Relaxed structures: Pt(111) on In2O3(0001) (corundum structure)

The metal film is strained to fit the substrate, and the learned potential PET-MAD placed it. DFT then relaxed the substrate's upper half and the film's two nearest planes, with the rest of the film rigid.

The strained film alone (52 Pt atoms), relaxed in r2SCAN+rVV10:
52
Lattice="8.2459 4.7608 0 0 9.5216 0 0 0 28.5945" pbc="T T F"
Pt 1.208 1.133 15.918
Pt 3.111 2.961 15.913
Pt 0.573 3.696 15.911
Pt 5.015 4.793 15.911
Pt 2.477 5.529 15.913
Pt 6.914 6.625 15.919
Pt 4.382 7.355 15.923
Pt 1.843 8.091 15.915
Pt 6.284 9.191 15.921
Pt 3.745 9.92 15.915
Pt 8.188 11.02 15.916
Pt 5.65 11.752 15.91
Pt 7.553 13.584 15.918
Pt 4.432 2.749 18.355
Pt 1.894 3.483 18.356
Pt 6.333 4.579 18.36
Pt 3.796 5.312 18.357
Pt 1.261 6.044 18.358
Pt 8.235 6.411 18.357
Pt 5.698 7.14 18.37
Pt 3.165 7.878 18.357
Pt 0.628 8.607 18.359
Pt 7.603 8.974 18.357
Pt 5.067 9.707 18.359
Pt 2.527 10.442 18.359
Pt 6.968 11.538 18.357
Pt 1.316 1.456 20.779
Pt 3.219 3.287 20.779
Pt 0.682 4.02 20.779
Pt 5.122 5.118 20.779
Pt 2.585 5.851 20.779
Pt 0.048 6.583 20.779
Pt 7.025 6.949 20.779
Pt 4.488 7.682 20.779
Pt 1.95 8.414 20.779
Pt 6.391 9.513 20.779
Pt 3.853 10.245 20.779
Pt 5.756 12.076 20.779
Pt 7.659 13.907 20.779
Pt 2.796 1.822 23.046
Pt 0.259 2.555 23.046
Pt 4.699 3.654 23.046
Pt 2.162 4.386 23.046
Pt 6.602 5.485 23.046
Pt 4.065 6.217 23.046
Pt 1.528 6.949 23.046
Pt 5.968 8.048 23.046
Pt 3.43 8.78 23.046
Pt 0.893 9.513 23.046
Pt 7.871 9.879 23.046
Pt 5.333 10.612 23.046
Pt 7.236 12.443 23.046

The substrate's slab alone (24 In and 36 O atoms), relaxed in r2SCAN+rVV10:
60
Lattice="8.2459 4.7608 0 0 9.5216 0 0 0 28.5945" pbc="T T F"
In 2.747 1.589 5.5
In 5.496 6.35 5.5
In 8.244 11.11 5.5
O 0.769 1.693 5.641
O 3.828 3.248 5.644
O 0.897 4.583 5.643
O 6.395 4.583 5.643
O 3.518 6.454 5.641
O 1.079 8.009 5.644
O 6.577 8.009 5.644
O 3.646 9.344 5.643
O 6.266 11.215 5.641
In -0.001 0.001 6.588
In 2.748 4.762 6.588
In 5.497 9.523 6.588
In 0 3.174 7.047
In 5.497 3.174 7.047
In 2.749 7.935 7.047
O 1.918 3.316 8.079
O 4.413 4.763 8.082
O 1.915 6.201 8.082
O 7.412 6.201 8.082
O 4.667 8.077 8.079
O 1.664 9.524 8.082
O 7.161 9.524 8.082
O 4.664 10.962 8.082
O 7.415 12.838 8.079
In 2.749 1.587 8.978
In 0 6.348 8.978
In 5.497 6.348 8.978
In -0.001 -0.001 9.599
In 2.748 4.76 9.599
In 5.497 9.521 9.599
O 1.077 1.575 10.532
O 3.573 3.038 10.533
O 0.844 4.904 10.532
O 6.341 4.904 10.532
O 3.825 6.336 10.532
O 0.824 7.799 10.533
O 6.322 7.799 10.533
O 3.593 9.665 10.532
O 6.574 11.097 10.532
In 2.747 7.932 11.558
In 8.244 7.932 11.558
In 5.496 12.693 11.558
In 5.495 6.345 12.024
In 2.747 11.106 12.024
In 8.244 11.106 12.024
O 1.664 3.098 12.954
O 4.726 4.651 12.953
O 1.85 6.526 12.953
O 7.347 6.526 12.953
O 4.413 7.858 12.954
O 1.977 9.412 12.953
O 7.474 9.412 12.953
O 4.599 11.287 12.953
O 7.161 12.619 12.954
In 2.746 4.758 13.069
In 5.495 9.519 13.069
In 8.244 14.28 13.069

The strained film alone (52 Pt atoms), relaxed in r2SCAN+rVV10:
52
Lattice="8.2459 4.7608 0 0 9.5216 0 0 0 28.5945" pbc="T T F"
Pt 1.509 1.231 15.047
Pt 3.412 3.062 15.047
Pt 0.875 3.795 15.047
Pt 5.315 4.893 15.047
Pt 2.778 5.626 15.047
Pt 0.241 6.358 15.047
Pt 7.218 6.724 15.047
Pt 4.681 7.457 15.047
Pt 2.144 8.189 15.047
Pt 6.584 9.288 15.047
Pt 4.046 10.02 15.047
Pt 5.949 11.851 15.047
Pt 7.852 13.682 15.047
Pt 0.459 2.333 17.462
Pt 4.899 3.432 17.462
Pt 2.362 4.164 17.462
Pt 6.802 5.263 17.462
Pt 4.265 5.995 17.462
Pt 1.728 6.728 17.462
Pt 6.168 7.826 17.462
Pt 3.631 8.559 17.462
Pt 1.093 9.291 17.462
Pt 8.071 9.657 17.462
Pt 5.534 10.39 17.462
Pt 2.996 11.122 17.462
Pt 7.436 12.221 17.462
Pt 0.043 0.871 19.863
Pt 1.946 2.702 19.863
Pt 6.386 3.801 19.863
Pt 3.848 4.533 19.863
Pt 1.311 5.266 19.863
Pt 5.751 6.364 19.863
Pt 3.214 7.097 19.863
Pt 0.677 7.829 19.863
Pt 7.654 8.196 19.863
Pt 5.117 8.928 19.863
Pt 2.58 9.66 19.863
Pt 7.02 10.759 19.863
Pt 4.483 11.491 19.863
Pt 1.523 1.237 22.13
Pt 3.426 3.068 22.13
Pt 0.888 3.801 22.13
Pt 5.328 4.9 22.13
Pt 2.791 5.632 22.13
Pt 0.254 6.364 22.13
Pt 7.231 6.731 22.13
Pt 4.694 7.463 22.13
Pt 2.157 8.195 22.13
Pt 6.597 9.294 22.13
Pt 4.06 10.027 22.13
Pt 5.963 11.858 22.13
Pt 7.866 13.689 22.13
